Relaxed surfaces of Ti3Sc4O12 (P-1)

Miller indices refer to the conventional cell with roughly a = 6.0 Å, b = 6.0 Å, c = 6.0 Å, alpha = 99.4°, beta = 99.4°, gamma = 99.4°. A slab's termination, or an adsorbate's site, needn't be the most stable one. Unless it was free, the lattice is the bulk crystal's, which may come from another functional.

A (01-2) slab (48 O, 16 Sc and 12 Ti atoms), relaxed in r2SCAN:
76
Lattice="5.8568 0 0 2.7794 11.961 0 0 0 25.5956" pbc="T T F"
O 3.629 6.952 7.389
O 4.052 3.35 7.736
O 6.567 5.092 7.671
O 6.775 8.386 7.778
O 4.098 0.301 7.937
O 0.609 1.891 8.079
Sc 2.88 5.14 8.204
Sc 2.712 1.792 8.394
Ti 2.735 8.173 8.405
Ti 5.717 3.699 8.524
O 2.395 10.219 8.478
Sc 6.143 10.25 8.53
Ti 5.802 0.097 8.641
Sc 5.642 6.917 8.598
O 4.623 11.719 8.904
O 4.463 8.667 9.121
O 2.01 3.689 9.343
O 4.619 5.255 9.37
O 2.155 6.71 9.447
O 3.048 1.708 10.366
O 5.575 0.169 10.497
O 5.709 3.226 10.5
O 6.071 10.247 10.599
O 5.873 7.183 10.8
Sc 2.055 0.053 11.028
Ti 1.861 3.283 11.125
O 2.346 8.797 11.105
Sc 4.471 8.652 11.205
Sc 5.019 5.142 11.383
Ti 1.778 6.902 11.428
O 1.283 5.066 11.583
Ti 7.657 10.575 11.603
Sc 4.737 1.865 11.651
O 3.639 6.664 11.866
O 3.507 3.626 12.032
O 3.784 10.633 12.137
O 1.202 1.712 12.204
O 3.747 0.102 12.342
O 4.844 8.678 13.254
O 7.388 7.068 13.392
O 7.586 10.107 13.458
O 5.083 5.154 13.563
O 4.952 2.116 13.729
Sc 3.854 6.914 13.945
O 1.451 3.714 14.013
Ti 3.713 10.165 13.992
Ti 0.956 1.877 14.167
Sc 3.571 3.638 14.213
Sc 4.119 0.128 14.391
Ti 6.73 5.497 14.47
O 3.167 11.944 14.491
Sc 6.536 8.727 14.568
O 2.717 1.597 14.796
O 5.299 10.494 14.997
O 2.881 5.554 15.096
O 3.015 8.611 15.099
O 5.543 7.072 15.229
O 0.578 2.07 16.148
O 3.971 3.525 16.226
O 6.581 5.091 16.252
O 4.128 0.113 16.475
O 6.747 9.022 16.692
Sc 2.948 1.863 16.998
Ti 2.789 8.683 16.954
Ti 2.873 5.081 17.072
O 3.118 10.521 17.118
Sc 5.227 10.491 17.066
Ti 5.855 0.607 17.191
Sc 5.879 6.988 17.201
Sc 5.711 3.64 17.391
O 2.125 6.889 17.517
O 4.492 8.479 17.659
O 1.815 0.394 17.818
O 2.024 3.687 17.925
O 4.539 5.43 17.86
O 4.961 1.828 18.207

A (111) slab (48 O, 16 Sc and 12 Ti atoms), relaxed in r2SCAN:
76
Lattice="8.9527 0 0 4.2915 8.03 0 0 0 25.8577" pbc="T T F"
O 2.847 2.872 7.432
O 5.536 4.24 7.795
O 5.178 1.165 7.86
O 11.961 6.875 8.016
O 8.047 1.877 8.148
O 5.953 8.012 8.105
Ti 4.342 2.84 8.366
Ti 6.879 0.487 8.502
Sc 1.327 1.945 8.478
Sc 4.987 6.184 8.547
Sc 7.306 3.808 8.832
O 9.593 4.084 8.818
Sc 7.862 7.839 8.881
Ti 10.77 5.448 9.075
O 6.991 5.862 9.212
O 9.744 7.04 9.184
O 3.532 4.758 9.514
O 3.281 1.691 9.629
O 5.906 2.778 9.908
O 7.3 0.401 10.327
O 9.856 1.726 10.538
O 5.03 6.767 10.646
O 7.694 4.242 10.943
O 10.471 5.462 10.979
O 7.855 7.449 11.039
Ti 6.749 5.925 11.166
Sc 10.059 7.475 11.382
Ti 8.897 0.368 11.519
Sc 9.54 3.58 11.467
Sc 3.509 5.17 11.637
Sc 2.948 1.377 11.652
Ti 6.294 2.837 11.705
O 5.117 1.364 12.017
O 5.419 4.544 11.953
O 2.562 3.316 12.05
O 8.03 2.088 12.355
O 12.093 7.132 12.44
O 1.361 0.38 12.754
O 7.238 5.872 13.104
O 9.751 7.15 13.418
O 9.523 4.164 13.503
O 6.037 2.936 13.807
O 3.483 4.888 13.841
O 3.18 1.708 13.905
Sc 5.091 1.082 14.22
Ti 2.305 3.415 14.153
Sc 5.651 4.875 14.206
Ti 8.655 5.884 14.339
Sc 8.012 2.672 14.39
Sc 11.785 6.807 14.475
Ti 1.85 0.327 14.691
O 5.036 6.833 14.819
O 7.081 0.79 14.879
O 9.858 2.009 14.915
O 7.861 7.514 15.212
O 7.696 4.526 15.32
O 10.252 5.851 15.531
O 2.693 3.473 15.95
O 5.318 4.561 16.229
O 5.067 1.494 16.343
O 1.609 0.389 16.646
O 12.1 7.242 16.673
Ti 6.782 0.804 16.783
O 7.959 2.168 17.039
Sc 10.246 2.444 17.026
Sc 5.029 6.443 16.977
Sc 3.612 0.068 17.311
Sc 7.272 4.307 17.38
Ti 10.673 5.765 17.356
Ti 4.257 3.412 17.492
O 9.505 4.375 17.709
O 6.938 6.27 17.753
O 9.882 7.407 17.842
O 3.421 5.087 17.997
O 3.063 2.012 18.063
O 5.752 3.38 18.426

A (001) slab (24 O, 8 Sc and 6 Ti atoms), relaxed in r2SCAN with the first 14 atoms held:
38
Lattice="5.8568 0 0 -0.9417 5.8249 0 0 0 26.39" pbc="T T F"
O 5.073 0.453 11.202
O 0.285 2.705 11.211
Sc 5.123 4.514 11.44
Ti 3.071 0.177 11.721
O 2.815 4.16 11.921
O 1.445 0.066 12.685
Sc -0.097 1.672 12.946
O 3.635 1.556 12.97
O 4.938 3.742 13.42
Ti 3.123 3.254 13.744
O 1.309 2.765 14.068
Sc 0.487 4.836 14.543
O 2.611 4.951 14.519
O 5.743 0.617 14.803
O -0.301 5.087 7.378
O 2.282 4.102 8.025
Ti 3.991 4.791 8.141
O 4.239 0.632 8.417
Sc 2.12 0.114 8.478
O 0.759 1.732 8.907
O 4.32 3.662 9.627
Ti 5.047 1.801 9.827
Sc 1.968 3.197 9.968
O 0.972 5.046 10.246
O 3.002 1.517 10.381
O 3.472 2.344 15.514
Ti 4.097 0.484 15.664
Sc 1.213 2.048 16.145
O 0.091 3.768 16.206
O 2.139 0.24 16.407
O 3.445 5.084 16.996
Sc 4.273 3.254 17.239
O 5.31 1.554 17.455
O 2.126 3.036 17.769
Ti 1.288 4.687 17.859
Sc 4.972 0.096 18.712
O -0.441 4.492 18.682
O 2.157 5.576 19.182

A (01-2) slab (72 O, 24 Sc and 18 Ti atoms), relaxed in r2SCAN with the first 38 atoms held:
114
Lattice="5.8568 0 0 2.7794 11.961 0 0 0 31.4107" pbc="T T F"
O 4.856 8.654 13.265
O 7.386 7.038 13.376
O 7.583 10.131 13.447
O 5.074 5.157 13.578
O 4.938 2.128 13.727
Sc 3.838 6.972 13.97
Ti 3.728 10.151 14.034
O 1.408 3.724 14.076
Sc 3.532 3.636 14.154
Sc 4.117 0.097 14.349
Ti 0.896 1.866 14.252
O 0.384 0.009 14.428
Ti 6.7 5.542 14.469
Sc 6.59 8.722 14.533
O 2.711 1.605 14.776
O 5.354 10.536 14.925
O 2.846 5.562 15.056
O 3.042 8.655 15.127
O 5.572 7.039 15.238
O 3.914 3.606 16.173
O 0.587 1.991 16.284
O 6.641 5.084 16.354
O 4.133 0.11 16.485
O 6.776 9.041 16.635
Sc 2.896 1.924 16.878
Ti 2.786 5.104 16.942
O 3.245 10.637 16.983
Sc 5.37 10.549 17.062
Ti 2.734 8.78 17.159
O 2.222 6.922 17.335
Sc 5.954 7.01 17.257
Ti 5.759 0.494 17.376
Sc 5.649 3.674 17.441
O 4.548 8.518 17.684
O 4.412 5.489 17.833
O 1.904 0.515 17.964
O 2.1 3.608 18.034
O 4.63 1.992 18.146
O 3.636 6.954 7.399
O 4.051 3.346 7.732
O 6.561 5.098 7.666
O 6.778 8.376 7.796
O 4.099 0.297 7.944
O 0.606 1.882 8.067
Sc 2.877 5.122 8.198
Sc 2.709 1.785 8.395
Ti 2.735 8.175 8.418
Ti 5.721 3.698 8.519
O 2.398 10.216 8.473
Sc 6.143 10.251 8.54
Ti 5.807 0.096 8.639
Sc 5.608 6.917 8.579
O 4.625 11.717 8.91
O 4.461 8.67 9.125
O 1.994 3.678 9.326
O 4.615 5.248 9.369
O 2.177 6.69 9.456
O 3.039 1.71 10.369
O 5.587 0.171 10.498
O 5.705 3.225 10.489
O 6.08 10.249 10.601
O 5.875 7.177 10.793
Sc 2.049 0.052 11.047
Ti 1.849 3.261 11.121
O 2.346 8.788 11.087
Sc 4.474 8.653 11.216
Sc 5.016 5.154 11.384
Ti 1.788 6.876 11.385
Sc 4.75 1.865 11.645
O 1.278 5.052 11.581
Ti 7.678 10.568 11.594
O 3.641 6.674 11.882
O 3.501 3.633 12.02
O 3.794 10.603 12.132
O 1.192 1.733 12.22
O 3.756 0.116 12.329
O 5.731 10.53 19.081
O 2.438 8.913 19.19
O 5.692 0.043 19.279
O 5.985 7.013 19.391
O 5.846 3.972 19.529
Ti 1.808 0.078 19.816
O 2.351 5.594 19.83
Sc 4.736 8.781 19.765
Ti 1.842 3.77 20.026
Sc 4.47 5.492 20.027
Sc 5.012 1.992 20.194
O 1.284 1.858 20.324
Ti 1.781 7.385 20.29
Sc 7.438 10.594 20.363
O 3.612 3.469 20.618
O 3.407 0.397 20.81
O 3.782 7.421 20.921
O 3.9 10.475 20.913
O 6.447 8.936 21.041
O 1.452 3.956 21.955
O 4.871 5.398 22.042
O 1.636 6.968 22.084
O 5.025 1.976 22.285
O 7.641 10.89 22.501
Sc 3.878 3.729 22.832
Ti 3.679 10.55 22.771
O 1.232 0.43 22.937
Sc 3.344 0.395 22.871
Ti 3.765 6.948 22.891
Ti 0.895 2.471 22.992
Sc 6.777 8.86 23.016
Sc 6.609 5.524 23.213
O 3.023 8.764 23.343
O 5.387 10.349 23.467
O 2.708 2.27 23.615
O 2.925 5.548 23.745
O 5.435 7.3 23.679
O 5.85 3.692 24.012

A (111) slab (72 O, 24 Sc and 18 Ti atoms), relaxed in r2SCAN with the first 40 atoms held:
114
Lattice="8.9527 0 0 4.2915 8.03 0 0 0 31.5243" pbc="T T F"
O 1.394 0.322 12.741
O 7.205 5.93 13.117
O 9.758 7.145 13.409
O 9.522 4.185 13.489
O 6.049 2.949 13.802
O 3.204 1.701 13.851
O 3.451 4.88 13.859
Ti 2.288 3.399 14.064
Sc 5.105 1.061 14.207
Sc 5.667 4.929 14.193
Ti 8.698 5.867 14.345
Sc 7.999 2.643 14.484
Sc 11.729 6.804 14.498
Ti 1.863 0.304 14.627
O 9.9 2.003 14.84
O 4.993 6.853 14.832
O 7.056 0.755 14.889
O 7.874 7.548 15.202
O 7.638 4.588 15.282
O 10.191 5.803 15.574
O 2.757 3.382 15.95
O 5.311 4.597 16.242
O 5.074 1.637 16.322
O 1.601 0.401 16.635
O 7.956 2.332 16.692
O 12.001 7.183 16.684
Ti 6.794 0.851 16.897
Sc 10.172 2.381 17.027
Sc 4.949 6.542 17.041
Ti 4.25 3.319 17.179
Sc 3.552 0.095 17.317
Sc 7.282 4.256 17.331
Ti 10.66 5.786 17.461
O 9.498 4.305 17.666
O 6.9 6.237 17.723
O 9.744 7.484 17.674
O 3.426 5 18.036
O 3.19 2.04 18.116
O 5.743 3.255 18.408
O 7.262 0.834 18.783
O 2.844 2.884 7.451
O 5.539 4.232 7.809
O 5.188 1.162 7.869
O 11.971 6.862 8.015
O 5.962 8.004 8.11
O 8.05 1.872 8.156
Ti 4.348 2.833 8.379
Ti 6.892 0.473 8.495
Sc 1.335 1.934 8.49
Sc 5 6.179 8.564
Sc 7.293 3.802 8.859
O 9.594 4.055 8.893
Sc 7.868 7.823 8.885
Ti 10.778 5.433 9.085
O 6.999 5.854 9.227
O 9.753 7.024 9.176
O 3.535 4.752 9.531
O 3.286 1.683 9.632
O 5.897 2.787 9.937
O 7.313 0.385 10.321
O 0.915 1.713 10.549
O 5.027 6.75 10.655
O 7.679 4.243 10.986
O 10.48 5.465 10.986
O 7.872 7.452 11.032
Ti 6.735 5.941 11.201
Sc 9.531 3.582 11.43
Sc 10.06 7.474 11.373
Ti 8.868 0.397 11.551
Sc 2.96 1.357 11.648
Sc 3.52 5.196 11.639
Ti 6.302 2.846 11.743
O 5.137 1.355 12.021
O 5.407 4.551 11.983
O 2.548 3.313 12.061
O 8.046 2.058 12.368
O 12.097 7.131 12.453
O 9.804 2.054 19.071
O 4.902 7.127 19.156
O 7.541 4.634 19.541
O 10.401 5.872 19.463
O 7.812 7.83 19.504
Ti 6.646 6.339 19.781
Sc 9.429 3.989 19.885
Sc 9.988 7.828 19.876
Ti 8.742 0.758 19.973
Sc 3.418 5.604 20.094
Sc 2.888 1.711 20.151
Ti 6.214 3.244 20.324
O 5.077 1.733 20.492
O 2.468 3.72 20.538
O 5.269 4.942 20.539
O 7.922 2.435 20.869
O 12.034 7.473 20.975
O 1.344 0.77 21.203
O 7.051 6.398 21.588
O 9.662 7.503 21.893
O 9.414 4.434 21.993
O 3.196 2.161 22.348
O 5.949 3.331 22.297
Ti 2.17 3.752 22.44
Sc 5.081 1.362 22.64
O 3.354 5.131 22.631
Sc 5.656 5.383 22.665
Ti 1.765 0.682 23.029
Sc 7.949 3.006 22.96
Sc 11.614 7.251 23.034
Ti 8.601 6.353 23.146
O 6.987 1.182 23.414
O 4.899 7.314 23.368
O 9.93 2.324 23.509
O 7.409 4.953 23.716
O 7.761 8.023 23.655
O 10.104 6.302 24.073
